Relaxed structures: P63/m Nb3Te4(10-10) on Pnma ScAlO3(001)

2 cells of Nb3Te4(10-10) on 2 of ScAlO3(001), with [0001] along [010]; the film is strained by −1.6% and −2.8% in the plane and +2.0% along its normal. The learned potential PET-MAD placed the film on the substrate, for up to three pairs of terminations. DFT then relaxed up to 6 Å on each side of the interface, with the rest of the substrate held and the rest of the film rigid, and the same atoms of each slab alone.

The interface (32 Al, 24 Nb, 96 O, 32 Sc and 32 Te atoms), relaxed in r2SCAN+rVV10:
216
Lattice="0 7.1831 0 -10.4471 0 0 0 0 51.2" pbc="T T F"
O -9.596 3.776 6.653
O -4.373 3.776 6.653
O -9.599 7 6.653
O -4.376 7 6.653
O -8.007 1.795 6.955
O -2.783 1.795 6.955
Sc -5.337 5.388 7.33
Sc -0.114 5.388 7.33
Sc -10.104 1.795 7.384
Sc -4.88 1.795 7.384
Al -7.958 0.04 7.505
Al -2.734 0.04 7.505
Al -7.958 3.551 7.505
Al -2.734 3.551 7.505
O -7.473 5.387 7.523
O -2.249 5.387 7.523
O -6.29 0.437 8.396
O -1.067 0.437 8.396
O -6.289 3.155 8.395
O -1.066 3.155 8.395
O -8.821 0.362 9.086
O -3.597 0.362 9.086
O -8.818 3.233 9.088
O -3.594 3.233 9.088
O -10.2 5.387 9.327
O -4.976 5.387 9.327
Sc -7.463 1.796 9.791
Sc -2.239 1.796 9.791
Al -5.241 0.008 9.915
Al -0.017 0.008 9.915
Al -5.241 3.584 9.915
Al -0.018 3.584 9.915
Sc -8.224 5.386 10.097
Sc -3.001 5.386 10.097
O -5.457 1.796 10.52
O -0.234 1.796 10.52
O -6.808 4.054 10.884
O -1.584 4.054 10.884
O -6.808 6.722 10.883
O -1.584 6.722 10.883
O -9.431 4.051 11.46
O -4.208 4.051 11.46
O -9.432 6.725 11.459
O -4.208 6.725 11.459
O -8.06 1.796 11.81
O -2.837 1.796 11.81
Sc -5.588 5.387 12.291
Sc -0.365 5.387 12.291
Al -7.835 0 12.395
Al -2.612 0 12.395
Al -7.835 3.592 12.395
Al -2.612 3.592 12.395
Sc -10.082 1.796 12.499
Sc -4.859 1.796 12.499
O -7.61 5.387 12.98
O -2.387 5.387 12.98
O -6.241 0.435 13.336
O -1.018 0.435 13.336
O -6.241 3.157 13.336
O -1.018 3.157 13.336
O -8.853 0.435 13.917
O -3.63 0.435 13.917
O -8.853 3.157 13.917
O -3.63 3.157 13.917
O -10.222 5.387 14.273
O -4.999 5.387 14.273
Sc -7.47 1.796 14.754
Sc -2.247 1.796 14.754
Al -5.223 0 14.858
Al 0 0 14.858
Al -5.223 3.592 14.858
Al 0 3.592 14.858
Sc -8.2 5.387 14.962
Sc -2.977 5.387 14.962
O -5.449 1.796 15.443
O -0.225 1.796 15.443
O -6.817 4.026 15.799
O -1.594 4.026 15.799
O -6.817 6.748 15.799
O -1.594 6.748 15.799
O -9.429 4.026 16.38
O -4.206 4.026 16.38
O -9.429 6.748 16.38
O -4.206 6.748 16.38
O -8.06 1.796 16.736
O -2.837 1.796 16.736
Sc -5.588 5.387 17.217
Sc -0.365 5.387 17.217
Al -7.835 0 17.321
Al -2.612 0 17.321
Al -7.835 3.592 17.321
Al -2.612 3.592 17.321
Sc -10.082 1.796 17.425
Sc -4.859 1.796 17.425
O -7.61 5.387 17.906
O -2.387 5.387 17.906
O -6.241 0.435 18.262
O -1.018 0.435 18.262
O -6.241 3.157 18.262
O -1.018 3.157 18.262
O -8.853 0.435 18.843
O -3.63 0.435 18.843
O -8.853 3.157 18.843
O -3.63 3.157 18.843
O -10.222 5.387 19.198
O -4.999 5.387 19.198
Sc -7.47 1.796 19.68
Sc -2.247 1.796 19.68
Al -5.223 0 19.784
Al 0 0 19.784
Al -5.223 3.592 19.784
Al 0 3.592 19.784
Sc -8.2 5.387 19.887
Sc -2.977 5.387 19.887
O -5.449 1.796 20.369
O -0.225 1.796 20.369
O -6.814 4.039 20.714
O -1.619 4.041 20.685
O -6.813 6.734 20.718
O -1.617 6.733 20.689
O -9.398 4.045 21.298
O -4.205 4.037 21.311
O -9.396 6.723 21.302
O -4.21 6.748 21.318
O -8.082 1.79 21.708
O -2.835 1.795 21.662
Sc -5.624 5.385 22.037
Sc -0.395 5.388 22.133
Al -7.843 0 22.272
Al -2.61 0.008 22.271
Sc -4.827 1.777 22.341
Al -7.839 3.585 22.27
Al -2.617 3.585 22.268
Sc -10.117 1.812 22.37
O -7.565 5.379 22.836
O -2.406 5.39 22.858
O -0.927 0.286 22.99
O -0.934 3.325 22.988
O -6.193 0.348 23.113
O -6.183 3.197 23.086
O -3.647 0.463 23.82
O -3.651 3.103 23.808
O -8.831 0.362 23.903
O -8.864 3.215 23.861
O -10.243 5.402 24.358
Al -0.169 0.047 24.617
Al -5.26 3.573 24.601
Al -0.167 3.577 24.614
Al -5.258 7.165 24.604
O -4.733 5.373 24.66
Sc -7.593 1.832 24.82
Sc -8.112 5.427 24.82
Sc -2.652 5.405 24.904
O -0.306 1.812 24.983
Sc -2.358 1.813 25.074
O -5.436 1.778 25.295
O -1.724 3.78 25.546
O -6.805 3.956 25.462
O -6.727 6.803 25.631
O -1.719 7.027 25.561
Nb -6.188 5.22 27.175
Nb -5.989 1.391 27.327
Te -8.729 1.495 27.584
Te -8.928 5.084 27.667
Te -4.444 3.354 28.399
Te -4.483 6.831 28.708
Nb -7.241 3.346 29.077
Nb -7.305 6.813 29.171
Te -9.694 3.263 30.792
Te -9.716 6.862 30.805
Te -6.543 1.508 31.268
Te -2.411 1.486 31.338
Te -6.544 5.058 31.297
Te -2.396 5.066 31.356
Nb -4.402 3.287 31.899
Nb -4.415 6.864 31.882
Nb -10.312 1.463 32.815
Nb -10.312 5.055 32.815
Nb -8.016 3.291 33.01
Nb -8.016 6.882 33.01
Nb -3.431 1.491 33.961
Nb -3.431 5.082 33.961
Te -5.461 3.301 34.459
Te -1.295 3.274 34.54
Te -5.461 6.892 34.459
Te -1.295 6.866 34.54
Te -8.615 1.512 35.052
Te -8.615 5.104 35.052
Nb -0.663 1.487 36.726
Nb -0.663 5.078 36.726
Te -3.438 1.468 37.038
Te -3.438 5.059 37.038
Te -9.665 3.285 38.28
Te -9.665 6.876 38.28
Nb -1.99 3.269 38.594
Nb -1.99 6.861 38.594
Te -4.402 3.269 40.385
Te -4.402 6.861 40.385
Te -7.519 1.478 40.667
Te -7.519 5.069 40.667
Te -1.285 1.478 40.77
Te -1.285 5.069 40.77
Nb -9.581 3.274 41.263
Nb -9.581 6.866 41.263
Nb -5.051 1.474 42.41
Nb -5.051 5.066 42.41
Nb -2.635 3.274 42.542
Nb -2.635 6.866 42.542
Nb -8.431 1.48 43.23
Nb -8.431 5.072 43.23
Te -10.409 3.276 43.982
Te -10.409 6.867 43.982
Te -6.471 3.271 44.223
Te -6.471 6.862 44.223
Te -3.274 1.481 44.533
Te -3.274 5.072 44.533

The strained slab of P63/m Nb3Te4(10-10) alone (24 Nb and 32 Te atoms), relaxed in r2SCAN+rVV10:
56
Lattice="0 7.1831 0 -10.4471 0 0 0 0 30.24" pbc="T T F"
Nb -6.045 1.46 6.531
Nb -6.045 5.052 6.531
Te -8.734 1.459 6.567
Te -8.734 5.05 6.567
Te -4.465 3.256 7.883
Te -4.465 6.848 7.883
Nb -7.296 3.256 8.196
Nb -7.296 6.847 8.196
Te -9.742 3.241 9.93
Te -9.742 6.833 9.93
Te -6.617 1.464 10.433
Te -6.617 5.056 10.433
Te -2.449 1.457 10.518
Te -2.449 5.049 10.518
Nb -4.476 3.256 11.012
Nb -4.476 6.848 11.012
Nb -10.361 1.439 11.964
Nb -10.361 5.031 11.964
Nb -8.065 3.267 12.159
Nb -8.065 6.858 12.159
Nb -3.48 1.467 13.11
Nb -3.48 5.058 13.11
Te -5.51 3.277 13.608
Te -5.51 6.868 13.608
Te -1.343 3.25 13.689
Te -1.343 6.841 13.689
Te -8.663 1.488 14.201
Te -8.663 5.08 14.201
Nb -0.712 1.463 15.875
Nb -0.712 5.054 15.875
Te -3.487 1.443 16.187
Te -3.487 5.035 16.187
Te -9.713 3.26 17.429
Te -9.713 6.852 17.429
Nb -2.039 3.245 17.743
Nb -2.039 6.837 17.743
Te -4.45 3.245 19.534
Te -4.45 6.837 19.534
Te -7.567 1.454 19.816
Te -7.567 5.045 19.816
Te -1.334 1.454 19.919
Te -1.334 5.045 19.919
Nb -9.629 3.25 20.412
Nb -9.629 6.842 20.412
Nb -5.1 1.45 21.559
Nb -5.1 5.042 21.559
Nb -2.683 3.25 21.692
Nb -2.683 6.842 21.692
Nb -8.48 1.456 22.379
Nb -8.48 5.048 22.379
Te -0.011 3.252 23.131
Te -0.011 6.843 23.131
Te -6.52 3.247 23.372
Te -6.52 6.838 23.372
Te -3.322 1.457 23.682
Te -3.322 5.048 23.682

The interface (32 Al, 24 Nb, 96 O, 32 Sc and 32 Te atoms), relaxed in r2SCAN+rVV10:
216
Lattice="0 7.1831 0 -10.4471 0 0 0 0 51.84" pbc="T T F"
O -9.596 3.776 6.763
O -4.373 3.776 6.763
O -9.599 7 6.763
O -4.376 7 6.763
O -8.007 1.795 7.065
O -2.783 1.795 7.065
Sc -5.337 5.388 7.441
Sc -0.114 5.388 7.441
Sc -10.104 1.795 7.494
Sc -4.88 1.795 7.494
Al -7.958 0.04 7.615
Al -2.734 0.04 7.615
Al -7.958 3.551 7.615
Al -2.734 3.551 7.615
O -7.473 5.387 7.633
O -2.249 5.387 7.633
O -6.29 0.437 8.506
O -1.067 0.437 8.506
O -6.289 3.155 8.505
O -1.066 3.155 8.505
O -8.821 0.362 9.196
O -3.597 0.362 9.196
O -8.818 3.233 9.198
O -3.594 3.233 9.198
O -10.2 5.387 9.437
O -4.976 5.387 9.437
Sc -7.463 1.796 9.902
Sc -2.239 1.796 9.902
Al -5.241 0.008 10.025
Al -0.017 0.008 10.025
Al -5.241 3.584 10.025
Al -0.018 3.584 10.025
Sc -8.224 5.386 10.207
Sc -3.001 5.386 10.207
O -5.457 1.796 10.63
O -0.234 1.796 10.63
O -6.808 4.054 10.994
O -1.584 4.054 10.994
O -6.808 6.722 10.993
O -1.584 6.722 10.993
O -9.431 4.051 11.57
O -4.208 4.051 11.57
O -9.432 6.725 11.569
O -4.208 6.725 11.569
O -8.06 1.796 11.92
O -2.837 1.796 11.92
Sc -5.588 5.387 12.402
Sc -0.365 5.387 12.402
Al -7.835 0 12.505
Al -2.612 0 12.505
Al -7.835 3.592 12.505
Al -2.612 3.592 12.505
Sc -10.082 1.796 12.609
Sc -4.859 1.796 12.609
O -7.61 5.387 13.09
O -2.387 5.387 13.09
O -6.241 0.435 13.446
O -1.018 0.435 13.446
O -6.241 3.157 13.446
O -1.018 3.157 13.446
O -8.853 0.435 14.027
O -3.63 0.435 14.027
O -8.853 3.157 14.027
O -3.63 3.157 14.027
O -10.222 5.387 14.383
O -4.999 5.387 14.383
Sc -7.47 1.796 14.864
Sc -2.247 1.796 14.864
Al -5.223 0 14.968
Al 0 0 14.968
Al -5.223 3.592 14.968
Al 0 3.592 14.968
Sc -8.2 5.387 15.072
Sc -2.977 5.387 15.072
O -5.449 1.796 15.553
O -0.225 1.796 15.553
O -6.817 4.026 15.909
O -1.594 4.026 15.909
O -6.817 6.748 15.909
O -1.594 6.748 15.909
O -9.429 4.026 16.49
O -4.206 4.026 16.49
O -9.429 6.748 16.49
O -4.206 6.748 16.49
O -8.06 1.796 16.846
O -2.837 1.796 16.846
Sc -5.588 5.387 17.327
Sc -0.365 5.387 17.327
Al -7.835 0 17.431
Al -2.612 0 17.431
Al -7.835 3.592 17.431
Al -2.612 3.592 17.431
Sc -10.082 1.796 17.535
Sc -4.859 1.796 17.535
O -7.61 5.387 18.016
O -2.387 5.387 18.016
O -6.241 0.435 18.372
O -1.018 0.435 18.372
O -6.241 3.157 18.372
O -1.018 3.157 18.372
O -8.853 0.435 18.953
O -3.63 0.435 18.953
O -8.853 3.157 18.953
O -3.63 3.157 18.953
O -10.222 5.387 19.308
O -4.999 5.387 19.308
Sc -7.47 1.796 19.79
Sc -2.247 1.796 19.79
Al -5.223 0 19.894
Al 0 0 19.894
Al -5.223 3.592 19.894
Al 0 3.592 19.894
Sc -8.2 5.387 19.997
Sc -2.977 5.387 19.997
O -5.449 1.796 20.479
O -0.225 1.796 20.479
O -6.814 4.05 20.842
O -1.609 4.042 20.805
O -6.814 6.725 20.842
O -1.609 6.732 20.805
O -4.21 4.038 21.422
O -9.408 4.057 21.408
O -9.408 6.718 21.408
O -4.21 6.737 21.422
O -8.082 1.796 21.771
O -2.841 1.796 21.773
Sc -5.61 5.388 22.191
Sc -0.389 5.388 22.225
Al -7.858 0.008 22.376
Al -2.617 0.013 22.367
Al -7.858 3.584 22.376
Al -2.617 3.579 22.367
Sc -10.085 1.796 22.486
Sc -4.838 1.796 22.475
O -2.387 5.388 22.935
O -7.569 5.388 22.982
O -0.951 0.309 23.133
O -0.951 3.284 23.133
O -6.229 0.409 23.218
O -6.23 3.183 23.218
O -8.891 0.44 23.919
O -3.672 0.433 23.901
O -8.891 3.154 23.919
O -3.673 3.158 23.901
O -10.129 5.388 24.604
Al -0.145 0.036 24.736
Al -0.146 3.557 24.736
O -4.881 5.387 24.681
Al -5.34 0.036 24.764
Sc -7.455 1.796 24.848
Al -5.34 3.555 24.764
Sc -2.763 5.389 24.92
Sc -7.989 5.387 24.964
Sc -2.363 1.796 25.06
O -0.279 1.797 25.243
O -5.358 1.795 25.366
O -6.95 3.795 25.634
O -1.762 3.801 25.593
O -6.95 6.98 25.634
O -1.762 6.976 25.594
Te -9.764 3.612 27.951
Te -9.764 7.175 27.951
Te -2.541 1.801 28.282
Te -2.552 5.393 28.299
Te -6.45 1.802 28.582
Te -6.455 5.393 28.597
Nb -4.48 0.004 29.303
Nb -4.48 3.6 29.303
Nb -9.086 1.802 29.931
Nb -9.093 5.393 29.96
Nb -1.103 3.612 30.052
Nb -1.103 7.175 30.052
Nb -5.581 1.8 31.297
Nb -5.58 5.391 31.304
Te -7.745 0.009 31.741
Te -7.745 3.594 31.741
Te -3.506 0.005 31.869
Te -3.506 3.594 31.869
Te -0.411 1.802 32.067
Te -0.417 5.394 32.09
Nb -8.491 1.807 33.929
Nb -8.491 5.398 33.929
Te -5.716 1.787 34.24
Te -5.716 5.379 34.24
Te -9.937 0.013 35.483
Te -9.937 3.605 35.483
Nb -7.164 3.589 35.797
Nb -7.164 7.181 35.797
Te -4.661 3.56 37.477
Te -4.661 7.151 37.477
Te -7.788 1.798 37.982
Te -7.788 5.389 37.982
Te -1.504 1.773 38.068
Te -1.504 5.364 38.068
Nb -9.92 3.58 38.566
Nb -9.92 7.171 38.566
Nb -4.066 1.783 39.518
Nb -4.066 5.375 39.518
Nb -6.362 0.019 39.712
Nb -6.362 3.611 39.712
Nb -0.501 1.793 40.67
Nb -0.501 5.384 40.67
Te -8.92 3.591 41.178
Te -2.637 3.585 41.246
Te -8.92 7.182 41.178
Te -2.637 7.176 41.246
Te -5.77 1.81 41.744
Te -5.77 5.401 41.744
Nb -3.273 1.797 43.471
Nb -3.273 5.388 43.471
Te -0.421 1.792 43.796
Te -0.421 5.384 43.796
Te -4.754 0.001 45.103
Nb -2.069 -0.001 45.117
Te -4.754 3.593 45.103
Nb -2.069 3.591 45.117

The strained slab of P63/m Nb3Te4(10-10) alone (24 Nb and 32 Te atoms), relaxed in r2SCAN+rVV10:
56
Lattice="0 7.1831 0 -10.4471 0 0 0 0 30.24" pbc="T T F"
Te -9.812 0.007 6.525
Te -9.812 3.599 6.525
Te -2.539 1.803 6.849
Te -2.539 5.394 6.848
Te -6.478 1.803 7.137
Te -6.479 5.395 7.137
Nb -4.488 0.007 7.851
Nb -4.488 3.599 7.851
Nb -9.142 1.803 8.531
Nb -9.143 5.395 8.532
Nb -1.121 0.006 8.656
Nb -1.122 3.6 8.656
Nb -5.605 1.8 9.848
Nb -5.605 5.392 9.848
Te -7.766 0.006 10.3
Te -7.766 3.598 10.3
Te -3.543 0.004 10.424
Te -3.543 3.596 10.424
Te -0.445 1.803 10.683
Te -0.445 5.395 10.684
Nb -8.503 1.806 12.492
Nb -8.503 5.397 12.492
Te -5.728 1.787 12.804
Te -5.728 5.378 12.804
Te -9.948 0.012 14.046
Te -9.948 3.604 14.046
Nb -7.176 3.588 14.36
Nb -7.176 7.18 14.36
Te -4.673 3.559 16.04
Te -4.673 7.151 16.04
Te -7.8 1.797 16.546
Te -7.8 5.389 16.546
Te -1.515 1.772 16.631
Te -1.515 5.364 16.631
Nb -9.932 3.579 17.129
Nb -9.932 7.171 17.129
Nb -4.077 1.782 18.081
Nb -4.077 5.374 18.081
Nb -6.373 0.019 18.276
Nb -6.373 3.61 18.276
Nb -0.513 1.792 19.233
Nb -0.513 5.384 19.233
Te -8.932 3.59 19.741
Te -8.932 7.182 19.741
Te -2.648 3.584 19.809
Te -2.648 7.176 19.809
Te -5.782 1.809 20.307
Te -5.782 5.401 20.307
Nb -3.285 1.796 22.034
Nb -3.285 5.388 22.034
Te -0.433 1.792 22.359
Te -0.433 5.383 22.359
Te -4.766 0.001 23.666
Te -4.766 3.592 23.666
Nb -2.08 3.59 23.68
Nb -2.08 7.182 23.68
